Relaxed crystal structures

Cs2Bi4S7 (C2/m), relaxed in r2SCAN+rVV10:
{"group": "C2/m", "cell": {"a": 17.334, "b": 4.021, "c": 11.73, "beta": 108.61}, "sites": [["Cs", "4i", 0.3579, 0, 0.413], ["Bi", "4i", 0.1742, 0, 0.0681], ["Bi", "4i", 0.5196, 0, 0.2015], ["S", "2a", 0, 0, 0], ["S", "4i", 0.3389, 0, 0.1065], ["S", "4i", 0.6832, 0, 0.2434], ["S", "4i", 0.0199, 0, 0.3527]]}

CsBiS2 (P21/m), relaxed in r2SCAN+rVV10:
{"group": "P2_1/m", "cell": {"a": 11.964, "b": 4.084, "c": 10.887, "beta": 113.22}, "sites": [["Cs", "2e", 0.1307, 0.75, 0.4485], ["Cs", "2e", 0.3832, 0.25, 0.3264], ["Bi", "2e", 0.6341, 0.25, 0.167], ["Bi", "2e", 0.8822, 0.75, 0.0581], ["S", "2e", 0.6306, 0.75, 0.3474], ["S", "2e", 0.8892, 0.25, 0.2424], ["S", "2e", 0.135, 0.75, 0.1314], ["S", "2e", 0.3736, 0.25, 0.0168]]}

CsSi (I-4), relaxed in r2SCAN+rVV10:
{"group": "I-4", "cell": {"a": 9.445, "c": 7.095}, "sites": [["Cs", "8g", 0.279, 0.0853, 0.4239], ["Si", "8g", 0.1259, 0.0316, 0.8844]]}

BiSiS3 (Pc), relaxed in r2SCAN+rVV10:
{"group": "Pn", "cell": {"a": 9.235, "b": 7.577, "c": 6.648, "beta": 94.72}, "sites": [["Bi", "2a", 0.268, 0.1501, 0.959], ["Bi", "2a", 0.766, 0.3387, -0.0111], ["Si", "2a", 0.0472, 0.1484, 0.3871], ["Si", "2a", 0.918, 0.3533, 0.5532], ["S", "2a", 0.2497, 0.2622, 0.3331], ["S", "2a", 0.7165, 0.2306, 0.6061], ["S", "2a", 0.9231, 0.0555, 0.1243], ["S", "2a", 0.0228, 0.4307, 0.8343], ["S", "2a", 0.0514, 0.9308, 0.5947], ["S", "2a", 0.9096, 0.5608, 0.3346]]}

BiSiS3 (P21/c), relaxed in r2SCAN+rVV10:
{"group": "P2_1/c", "cell": {"a": 6.635, "b": 7.51, "c": 10.922, "beta": 122.56}, "sites": [["Bi", "4e", 0.235, 0.0758, 0.2609], ["Si", "4e", 0.1485, 0.6031, 0.065], ["S", "4e", 0.0576, 0.1848, 0.9264], ["S", "4e", 0.3118, 0.6914, 0.9529], ["S", "4e", 0.4078, 0.0183, 0.7652]]}

Bi2S3 (P21/m), relaxed in r2SCAN:
{"group": "P2_1/m", "cell": {"a": 5.869, "b": 4.057, "c": 11.468, "beta": 101.83}, "sites": [["Bi", "2e", 0.0073, 0.25, 0.3428], ["Bi", "2e", 0.2885, 0.75, 0.0833], ["S", "2e", 0.233, 0.75, 0.4627], ["S", "2e", 0.4035, 0.25, 0.2392], ["S", "2e", 0.8709, 0.75, 0.1157]]}

Cs2Bi4S7 (C2/m), relaxed in r2SCAN:
{"group": "C2/m", "cell": {"a": 13.497, "b": 4.125, "c": 15.461, "beta": 113.36}, "sites": [["Cs", "4i", 0.3395, 0, 0.4085], ["Bi", "4i", 0.6635, 0, 0.0651], ["Bi", "4i", 1.0063, 0, 0.2221], ["S", "2a", 0, 0, 0], ["S", "4i", 0.3143, 0, 0.1247], ["S", "4i", 0.6459, 0, 0.2332], ["S", "4i", 1.0448, 0, 0.3901]]}

CsBiS2 (P63/mmc), relaxed in r2SCAN+rVV10:
{"group": "P6_3/mmc", "cell": {"a": 4.153, "c": 16.093}, "sites": [["Bi", "2a", 0, 0, 0], ["Cs", "2d", "1/3", "2/3", 0.75], ["S", "4f", "1/3", "2/3", 0.0963]]}
